Relaxed structures: amorphous Ti88Pb12 oxide

A learned potential made each cell by melting and quenching, and DFT then relaxed it at 0 K.

A cell of the glass, with its volume free (O66Pb4Ti31), relaxed in r2SCAN+rVV10:
101
Lattice="10.741 0 0 0 10.741 0 0 0 10.741" pbc="T T T"
O 7.72 0.596 0.205
O 1.933 8.592 0.311
O 0.903 3.332 0.433
O 3.965 10.644 0.518
Ti 9.187 7.92 0.708
Ti 6.893 2.168 0.823
Ti 7.436 5.132 0.905
O 10.017 9.595 1.03
O 5.609 7.93 1.111
O 5.906 4.158 1.192
O 9.826 1.765 1.267
Ti 1.092 1.684 1.545
Ti 4.167 3.526 1.507
O 9.335 4.581 1.489
O 2.989 4.958 1.473
O 1.814 10.625 1.715
O 8.192 6.679 1.768
O 10.602 7.309 1.817
O 5.279 1.8 1.862
O 2.864 2.139 1.942
Ti 1.046 8.766 2.179
Ti 3.751 0.365 2.259
O 7.548 2.418 2.61
O 2.253 7.536 2.838
O 5.256 9.932 2.843
Ti 9.708 5.822 2.95
Ti 5.987 8.167 2.897
Ti 2.303 5.754 3.004
Ti 9.306 1.742 3.195
O 5.861 6.229 3.224
O 7.701 8.72 3.18
O 0.543 1.717 3.275
O 0.659 5.123 3.3
O 4.502 3.752 3.379
O 9.002 0.104 3.549
Ti 5.84 2.345 3.717
O 0.17 9.286 3.718
O 2.914 10.064 3.712
O 4.556 1.172 4.219
O 8.719 5.073 4.311
O 9.859 7.238 4.424
Ti 9.01 9.049 4.387
Ti 5.133 5.259 4.485
O 3.222 5.637 4.618
O 4.93 8.174 4.577
Ti 4.504 10.042 4.688
O 9.497 2.687 4.798
O 6.348 3.83 4.899
Pb 1.137 0.244 4.997
O 7.028 1.522 5.004
Ti 8.041 3.312 5.628
O 7.74 7.671 5.59
Ti 9.035 6.271 5.829
Pb 2.51 7.635 5.889
O 6.031 9.832 5.987
O 8.847 10.161 5.989
O 5.509 6.045 6.184
O 3.331 10.357 6.204
Pb 1.371 3.617 6.313
Ti 7.281 0.355 6.392
Ti 6.022 7.83 6.416
O 8.075 4.799 6.744
O 10.684 5.418 6.665
O 0.296 1.665 7.088
O 8.163 2.023 7.121
O 4.335 8.226 7.229
O 4.426 3.278 7.503
O 9.534 7.391 7.46
Ti 4.042 10.046 7.847
O 5.43 0.723 7.899
Ti 9.634 1.086 7.898
O 1.652 7.046 7.974
Pb 6.169 4.841 8.105
O 6.91 7.768 8.109
O 7.706 10.426 8.225
Ti 0.042 6.19 8.388
O 1.735 4.065 8.477
Ti 8.627 8.58 8.634
Ti 4.311 2.181 8.831
O 2.609 9.247 8.849
O 3.07 0.813 8.862
O 9.916 10.146 8.961
O 9.976 4.787 9.4
O 5.311 9.44 9.423
Ti 6.456 0.097 9.498
O 9.597 1.973 9.471
Ti 2.539 7.485 9.631
O 4.255 6.874 9.702
O 9.835 7.487 9.809
O 5.819 1.851 10.005
Ti 5.887 7.705 10.113
Ti 2.083 4.339 10.156
O 1.456 6.08 10.2
O 6.98 6.112 10.231
O 3.721 3.37 10.31
O 7.747 8.751 10.335
Ti 2.372 10.369 10.396
O 0.854 0.741 10.503
O 7.853 3.499 10.641
Ti 9.787 3.543 10.626
Ti 9.743 0.301 10.666

A cell of the glass, with its volume free (O64Pb4Ti30), relaxed in r2SCAN+rVV10:
98
Lattice="10.552 0 0 0 10.552 0 0 0 10.552" pbc="T T T"
Ti 3.399 7.109 0.14
O 1.575 8.231 0.121
Ti 6.787 1.616 0.157
O 6.011 3.268 0.212
O 4.199 8.69 0.409
O 3.202 1.452 0.586
Ti 8.919 5.407 0.612
O 4.764 5.682 0.871
O 0.253 5.839 0.909
O 0.79 2.172 1.141
O 2.509 4.18 1.107
O 9.804 0.153 1.234
O 5.605 0.432 1.179
Ti 0.318 9.284 1.166
O 7.159 8.635 1.393
Ti 9.396 2.001 1.526
O 8.97 3.887 1.515
O 7.591 1.609 1.925
O 8.311 6.409 1.976
O 2.753 6.836 1.963
O 1.717 10.129 2.146
Ti 1.614 5.463 2.231
Pb 4.532 3.695 2.472
O 10.302 8.338 2.635
Ti 1.47 1.258 2.72
Ti 6.634 0.107 2.798
Pb 5.262 7.217 2.755
Ti 8.464 8.193 2.787
O 3.073 1.991 3.327
O 10.261 2.174 3.254
O 8.167 9.918 3.368
O 0.217 5.593 3.548
O 2.502 4.716 3.718
O 5.533 9.344 3.782
Pb 8.401 4.86 3.896
O 6.046 1.157 4.194
O 5.212 5.328 4.256
O 7.849 7.382 4.335
O 1.234 0.851 4.603
Pb 1.277 8.779 4.576
Ti 1.177 4.968 5.002
Ti 3.077 1.814 5.175
Ti 10.409 2.161 5.167
O 8.637 1.743 5.298
Ti 5.52 10.328 5.306
O 3.636 0.003 5.375
O 10.02 4.038 5.436
O 1.713 3.093 5.607
O 1.497 6.632 5.714
O 6.902 3.946 5.828
O 9.76 8.727 5.831
O 4.345 3.044 5.942
Ti 5.315 4.924 5.953
Ti 8.166 7.907 6.124
O 7.069 9.51 6.125
Ti 7.573 2.402 6.557
O 6.03 6.719 6.586
O 8.763 6.203 6.657
O 3.638 5.429 6.82
O 1.344 9.726 6.785
O 5.996 1.307 6.858
O 0.163 1.781 7.061
O 2.902 1.45 7.202
O 4.983 9.594 7.229
Ti 3.035 10.002 7.34
O 0.994 4.733 7.368
Ti 2.269 6.351 7.433
O 3.203 7.994 7.438
Ti 1.622 2.891 7.63
Ti 9.599 4.921 7.564
Ti 10.319 9.129 7.665
O 8.212 0.908 7.763
Ti 4.65 2.453 7.823
O 8.674 3.37 7.803
Ti 5.066 7.639 7.787
O 8.458 8.735 8.02
Ti 6.804 10.183 7.971
O 0.496 7.535 8.088
O 5.58 3.916 8.201
Ti 9.688 1.539 8.734
O 3.112 3.175 8.888
O 6.253 8.52 8.974
O 10.408 10.47 8.996
O 3.001 10.212 9.116
O 0.668 2.741 9.246
O 4.668 6.499 9.176
O 5.355 1.041 9.26
O 9.703 5.541 9.285
O 2.182 6.156 9.434
Ti 0.505 6.92 9.887
O 7.544 10.38 9.91
Ti 5.722 5.01 9.955
O 7.286 5.782 10.124
O 8.646 2.087 10.244
Ti 7.743 8.639 10.185
Ti 4.163 0.038 10.477
Ti 2.13 2.804 10.547
O 9.549 8.131 10.526

A cell of the glass, with its volume free (O64Pb4Ti30), relaxed in r2SCAN+rVV10:
98
Lattice="10.6051 0 0 0 10.6051 0 0 0 10.6051" pbc="T T T"
Pb 5.662 0.576 0.602
Ti 4.304 3.981 0.607
O 2.778 5.003 0.662
O 1.824 7.855 0.845
O 10.575 10.181 0.752
O 4.496 8.343 1.04
O 2.715 0.315 1.095
O 9.957 2.872 1.123
Ti 0.865 3.759 1.129
O 5.719 4.888 1.228
O 9.876 7.106 1.282
Ti 8.745 0.113 1.462
O 7.131 6.931 1.546
O 7.211 9.676 1.497
O 7.614 1.739 1.581
Ti 0.367 8.52 1.743
O 4.107 2.636 1.801
O 8.756 4.781 2.276
Ti 3.199 1.318 2.618
Ti 8.669 2.805 2.614
O 0.813 4.921 2.603
O 1.504 2.199 2.744
Ti 6.923 5.349 2.661
O 4.843 0.245 2.774
Pb 3.646 7.018 2.796
Ti 7.434 8.292 2.791
O 9.273 9.181 2.759
O 9.531 1.116 2.88
Ti 10.066 5.968 3.036
O 0.564 7.646 3.417
O 5.673 8.114 3.388
O 1.003 10.212 3.509
O 7.179 3.566 3.601
O 8.103 6.721 3.812
O 5.561 5.587 3.877
Ti 0.443 1.312 4.007
Ti 5.214 9.725 4.134
O 7.277 9.604 4.324
O 9.949 2.963 4.373
O 3.481 8.925 4.444
O 3.379 1.415 4.548
Ti 10.397 9.105 4.511
O 10.147 5.764 4.903
O 9.674 0.083 5.219
O 7.492 1.575 5.326
O 3.497 6.423 5.426
Ti 7.032 3.267 5.497
O 5.263 3.703 5.666
Ti 10.312 4.086 5.742
O 1.535 4.387 5.742
Ti 5.167 5.681 5.693
Ti 8.418 6.452 5.809
O 9.251 8.175 5.811
O 5.585 10.485 5.777
O 1.113 1.366 5.895
O 8.36 4.478 5.932
Ti 7.56 10.499 5.892
Ti 2.92 8.389 6.096
O 0.928 9.133 6.081
Ti 3.033 1.331 6.265
O 6.653 6.571 6.251
Ti 2.564 5.338 6.848
O 3.063 10.2 6.849
Ti 10.578 0.226 7.026
O 1.733 7.038 6.973
O 4.461 8.253 7.05
O 8.83 0.615 7.434
O 2.78 2.899 7.42
O 4.356 5.069 7.41
O 9.42 6.35 7.446
Ti 0.02 7.714 7.362
O 4.663 1.385 7.51
O 6.788 3.147 7.589
O 10.343 3.482 7.599
Ti 4.944 9.959 7.591
O 6.921 9.669 7.665
Ti 4.991 3.2 7.76
O 10.17 9.345 8.201
Ti 1.317 3.033 8.506
O 0.689 1.202 8.552
O 1.889 4.945 8.594
Ti 8.406 9.747 8.821
Pb 8.478 3.09 9.154
O 0.402 7.184 9.224
O 3.307 7.137 9.443
O 4.727 9.71 9.379
O 2.021 9.835 9.485
O 4.83 3.364 9.603
O 8.354 8.059 9.667
O 8.134 5.323 9.823
Ti 1.857 6.189 10.013
Pb 6.233 6.859 10.048
O 8.337 0.325 10.14
Ti 9.433 6.502 10.089
O 1.705 2.593 10.33
Ti 1.353 0.519 10.403
Ti 3.364 8.725 10.357
O 0.231 5.068 10.561

A cell of the glass, with its volume free (O64Pb4Ti30), relaxed in r2SCAN+rVV10:
98
Lattice="10.6197 0 0 0 10.6197 0 0 0 10.6197" pbc="T T T"
O 10.577 0.905 0.05
Ti 1.113 4.812 0.183
O 5.696 1.638 0.314
O 10.035 5.147 0.327
O 4.122 9.833 0.306
Ti 5.932 10.378 0.643
Ti 3.909 6.817 0.739
Ti 8.946 1.309 0.779
Ti 8.325 4.314 0.828
O 4.72 5.175 0.915
O 2.14 0.406 1.136
Ti 5.039 3.308 1.143
Ti 0.533 9.885 1.089
O 2.129 6.123 1.237
Pb 8.5 7.536 1.3
O 1.358 3.257 1.421
O 6.748 9.027 1.442
O 9.344 2.915 1.784
O 6.821 3.501 1.861
O 9.527 9.833 1.886
O 4.154 7.962 2.137
Ti 3.291 9.826 2.071
O 1.648 8.773 2.179
O 7.898 0.977 2.411
O 8.521 5.362 2.416
O 4.225 2.562 2.491
O 5.035 10.502 2.613
Ti 1.369 6.875 2.895
O 6.608 6.904 2.875
O 0.163 1.168 2.972
Ti 0.329 3.089 2.992
O 0.62 5.008 3.229
Ti 6.046 8.432 3.191
Ti 7.798 2.589 3.326
O 10.229 7.253 3.348
O 2.811 0.188 3.685
Ti 8.96 10.388 3.676
Ti 4.688 1.429 3.941
Ti 9.504 5.479 3.873
O 7.704 9.209 3.952
O 9.284 3.565 4.14
O 3.283 4.764 4.141
O 6.246 2.343 4.187
Ti 1.272 0.724 4.436
O 2.262 7.176 4.363
O 1.327 2.636 4.534
O 4.873 8.068 4.776
O 10.527 10.041 4.754
O 8.467 1.211 4.866
Ti 4.025 6.181 4.89
O 3.747 2.316 5.247
O 5.742 5.462 5.266
O 8.655 6.021 5.459
O 4.916 0.226 5.558
Ti 2.397 3.929 5.64
Pb 0.036 7.934 5.788
O 0.882 4.706 6.11
O 1.935 0.59 6.308
Ti 7.173 5.334 6.279
Ti 5.124 9.08 6.331
Ti 8.451 1.938 6.54
O 3.304 5.611 6.454
O 7.726 3.59 6.66
O 6.798 9.011 6.666
Ti 3.813 1.177 6.811
O 10.15 1.907 7.224
O 2.914 3.068 7.371
O 1.773 7.763 7.388
O 4.504 7.705 7.651
O 3.957 10.065 7.701
Ti 0.788 0.624 7.759
O 7.595 1.044 7.865
O 6.802 6.033 7.92
Pb 10.212 4.585 7.956
Ti 3.037 6.609 8.045
O 0.069 9.64 7.967
O 5.049 1.868 8.105
O 9.755 7.112 8.236
Pb 8.057 9.238 8.499
Ti 4.062 3.354 8.793
O 4.09 5.221 8.916
Ti 0.593 7.758 8.893
O 2.057 0.958 9.009
O 1.383 5.909 9.138
Ti 4.34 8.982 9.195
Ti 6.742 1.904 9.358
O 5.974 9.774 9.419
O 5.916 3.689 9.506
Ti 5.97 5.702 9.485
O 1.005 3.356 9.589
O 2.977 7.729 9.799
O 8.265 2.777 10.181
O 5.354 7.321 10.159
O 7.72 0.397 10.408
O 3.471 2.865 10.449
O 7.469 5.625 10.543
O 0.208 8.608 10.505
Ti 1.739 1.935 10.57

A cell of the glass, with its volume free (O65Pb5Ti30), relaxed in r2SCAN+rVV10:
100
Lattice="10.6407 0 0 0 10.6407 0 0 0 10.6407" pbc="T T T"
Ti 2.863 1.306 0.006
O 7.102 6.444 0.167
Ti 1.075 7.685 0.162
O 3.859 8.41 0.313
O 8.324 8.819 0.427
Ti 7.205 4.42 0.569
Ti 5.309 7.215 0.595
O 4.306 0.694 0.694
O 9.056 5.051 0.703
O 6.03 2.897 0.901
Pb 10.156 0.669 0.976
O 4.51 5.647 0.974
Ti 8.834 6.897 0.959
O 6.919 0.203 1.107
Ti 2.837 4.831 1.085
O 1.025 3.799 1.541
O 1.859 1.088 1.571
O 1.542 8.625 1.723
O 0.052 6.729 1.792
O 5.853 8.244 2.029
Ti 7.502 9.454 2.138
O 7.017 4.923 2.316
Pb 3.669 9.566 2.288
O 3.388 3.348 2.527
O 8.368 7.675 2.547
Ti 0.23 5.033 2.744
O 2.491 5.74 2.676
Pb 5.297 1.739 2.874
O 8.927 10.405 2.877
O 7.662 2.162 3.049
Ti 1.656 2.313 3.027
O 10.522 1.865 3.295
O 9.338 4.476 3.377
Ti 0.962 7.774 3.406
O 6.541 10.192 3.744
Ti 7.584 3.886 3.75
Ti 3.426 4.531 3.936
Ti 9.009 1.262 4.033
O 5.577 3.726 4.109
O 1.437 4.02 4.133
Pb 6.803 7.028 4.171
O 0.441 6.232 4.302
O 2.556 8.122 4.323
O 10.584 8.925 4.292
O 2.428 1.56 4.447
O 4.463 5.987 4.663
O 8.502 2.754 5.261
O 7.299 4.962 5.354
O 5.107 8.503 5.374
Ti 6.192 9.961 5.454
O 3.651 3.723 5.644
Ti 3.641 7.41 5.574
O 7.88 8.803 5.617
O 9.385 0.404 5.691
O 4.861 0.654 5.745
Ti 0.801 4.912 5.81
Ti 9.624 9.126 5.833
Ti 5.437 4.458 5.908
O 2.243 6.037 6.238
Ti 2.497 2.064 6.282
O 9.702 5.039 6.367
O 1.192 3.251 6.578
Ti 8.214 3.831 6.706
O 10.247 7.628 6.766
O 7.025 0.456 6.898
O 1.76 0.54 7.026
O 6.264 3.288 6.99
O 5.776 6.016 7.073
O 3.52 7.764 7.429
Ti 8.693 0.793 7.546
Ti 5.244 1.013 7.525
O 3.767 2.224 7.804
O 9.016 2.523 7.845
O 9.977 9.955 7.768
Ti 9.641 6.422 7.926
O 0.671 5.571 8.198
Ti 2.383 6.271 8.16
O 4.906 10.038 8.228
O 8.222 5.183 8.27
O 3.587 4.955 8.439
O 8.094 7.723 8.405
Ti 6.635 6.293 8.595
Ti 1.093 10.626 8.646
O 5.824 1.916 9.122
Ti 4.57 3.533 9.09
Ti 3.87 8.768 9.053
O 1.999 7.925 9.162
O 8.254 0.199 9.329
O 5.366 7.532 9.32
Ti 9.026 9.053 9.402
O 6.022 4.644 9.526
O 2.728 10.383 9.51
O 0.894 1.487 9.559
Pb 10.411 3.749 9.843
O 10.008 7.182 9.916
O 0.163 9.51 10.145
O 3.334 3.195 10.438
Ti 6.925 1.597 10.571
O 8.287 2.808 10.584
O 1.912 5.942 10.608
